Relaxed crystal structures

Rb3LiO2 (P42/mnm), relaxed in r2SCAN:
{"group": "P4_2/mnm", "cell": {"a": 6.372, "c": 6.913}, "sites": [["Rb", "2a", 0, 0, 0], ["Rb", "4d", 0, 0.5, 0.25], ["Li", "2b", 0, 0, 0.5], ["O", "4f", 0.3039, 0.3039, 0]]}

Rb4LiAlO4 (I222), relaxed in r2SCAN:
{"group": "I222", "cell": {"a": 6.272, "b": 10.964, "c": 5.261}, "sites": [["Al", "2a", 0, 0, 0], ["Li", "2c", 0, 0, 0.5], ["O", "8k", 0.1588, 0.0889, 0.2155], ["Rb", "8k", 0.1594, 0.3468, 0.2359]]}

Rb4LiCuO4 (C2/m), relaxed in r2SCAN:
{"group": "C2/m", "cell": {"a": 9.486, "b": 6.185, "c": 6.194, "beta": 111.4}, "sites": [["Cu", "2a", 0, 0, 0], ["Li", "2c", 0, 0, 0.5], ["O", "8j", 0.01, 0.2055, 0.2313], ["Rb", "4i", 0.3236, 0, 0.4152], ["Rb", "4i", 0.3192, 0, 0.9133]]}

Rb4LiYO4 (I222), relaxed in r2SCAN:
{"group": "I222", "cell": {"a": 6.281, "b": 11.211, "c": 5.731}, "sites": [["Y", "2a", 0, 0, 0], ["Li", "2c", 0, 0, 0.5], ["O", "8k", 0.1839, 0.0978, 0.2492], ["Rb", "8k", 0.1384, 0.3457, 0.2351]]}

Rb4NaYO4 (I222), relaxed in r2SCAN:
{"group": "I222", "cell": {"a": 6.378, "b": 11.123, "c": 6.143}, "sites": [["Y", "2a", 0, 0, 0], ["Na", "2c", 0, 0, 0.5], ["O", "8k", 0.1916, 0.101, 0.2216], ["Rb", "8k", 0.1202, 0.3454, 0.2455]]}

Rb4NaYO4 (P21212), relaxed in r2SCAN:
{"group": "P2_12_12", "cell": {"a": 6.251, "b": 10.926, "c": 6.433}, "sites": [["Rb", "4c", 0.1647, 0.1497, 0.3651], ["Rb", "4c", 0.1739, 0.3381, 0.858], ["Na", "2a", 0, 0, 0.7762], ["Y", "2b", 0, 0.5, 0.2664], ["O", "4c", 0.2119, 0.6006, 0.0656], ["O", "4c", 0.2332, 0.3986, 0.4431]]}

Rb4LiAgO4 (C2/m), relaxed in r2SCAN:
{"group": "C2/m", "cell": {"a": 9.51, "b": 6.282, "c": 6.367, "beta": 110.49}, "sites": [["Ag", "2a", 0, 0, 0], ["Li", "2c", 0, 0, 0.5], ["O", "8j", 0.0053, 0.2153, 0.2444], ["Rb", "4i", 0.3245, 0, 0.414], ["Rb", "4i", 0.3217, 0, 0.9113]]}

Rb4LiAgO4 (C2/m), relaxed in HSE06:
{"group": "C2/m", "cell": {"a": 9.578, "b": 6.296, "c": 6.365, "beta": 110.39}, "sites": [["Ag", "2a", 0, 0, 0], ["Li", "2c", 0, 0, 0.5], ["O", "8j", 0.0066, 0.214, 0.2422], ["Rb", "4i", 0.3255, 0, 0.4159], ["Rb", "4i", 0.3238, 0, 0.9137]]}

Rb3LiPd2O4 (P2/m), relaxed in r2SCAN:
{"group": "P2/m", "cell": {"a": 5.765, "b": 5.949, "c": 6.266, "beta": 116.2}, "sites": [["Li", "1a", 0, 0, 0], ["Pd", "1d", 0.5, 0, 0], ["Pd", "1e", 0.5, 0.5, 0], ["O", "4o", 0.2337, 0.2444, 0.9373], ["Rb", "1c", 0, 0, 0.5], ["Rb", "2n", 0.1808, 0.5, 0.2987]]}

Rb4LiTlO4 (I222), relaxed in r2SCAN:
{"group": "I222", "cell": {"a": 6.37, "b": 11.067, "c": 5.699}, "sites": [["Tl", "2a", 0, 0, 0], ["Li", "2c", 0, 0, 0.5], ["O", "8k", 0.1885, 0.0961, 0.2591], ["Rb", "8k", 0.1413, 0.3475, 0.2353]]}
